Relaxed point defects in ZrCSc (P4/nmm)

Each is one defect in a periodic cell, named by the atoms that it adds and removes. Nearby atoms may have rearranged, and its site needn't be the most stable one. Unless it was free, the lattice is the bulk crystal's, which may come from another functional.

O in place of one C atom (C15OSc16Zr16, net moment 8.2 μB), relaxed in r2SCAN:
48
Lattice="-6.6966 -6.6966 0 0 6.6966 9.1266 -13.3932 13.3932 18.2533" pbc="T T T"
Sc -4.184 -0.831 3.439
Sc -0.828 2.51 3.456
Sc -9.203 -2.508 5.671
Sc -5.854 0.84 5.677
C -9.226 0.84 7.939
C -5.854 0.84 7.933
C -5.854 4.211 7.939
C -2.506 4.188 7.943
Zr -7.523 2.508 8.022
Zr -4.186 2.508 8.022
Zr -4.133 5.815 8.026
Zr -0.826 5.868 8.022
Zr -12.551 0.84 10.219
Zr -9.199 0.84 10.236
Zr -9.203 4.188 10.25
Zr -5.854 4.185 10.235
C -10.886 2.505 10.298
C -7.528 2.513 10.324
C -7.519 5.872 10.298
C -4.19 5.872 10.298
Sc -10.881 5.867 12.582
Sc -7.525 5.866 12.566
Sc -7.525 9.207 12.566
Sc -4.184 9.207 12.566
Sc -15.9 4.188 14.797
Sc -12.551 4.193 14.807
Sc -9.206 7.536 14.807
Sc -12.551 7.537 14.853
C -15.876 7.537 17.066
O -12.551 7.537 17.085
C -12.551 10.862 17.066
C -9.202 10.885 17.07
Zr -10.883 12.565 17.149
Zr -14.272 9.258 17.153
Zr -10.83 9.258 17.153
Zr -7.575 12.512 17.153
Zr -19.247 7.537 19.362
Zr -15.903 7.537 19.362
C -14.215 9.201 19.424
Zr -15.899 10.885 19.377
Zr -12.551 10.888 19.362
C -17.574 9.21 19.45
C -14.224 12.56 19.45
C -10.878 12.56 19.45
Sc -14.221 12.563 21.709
Sc -10.881 15.903 21.709
Sc -19.248 10.881 23.934
Sc -15.895 14.233 23.934
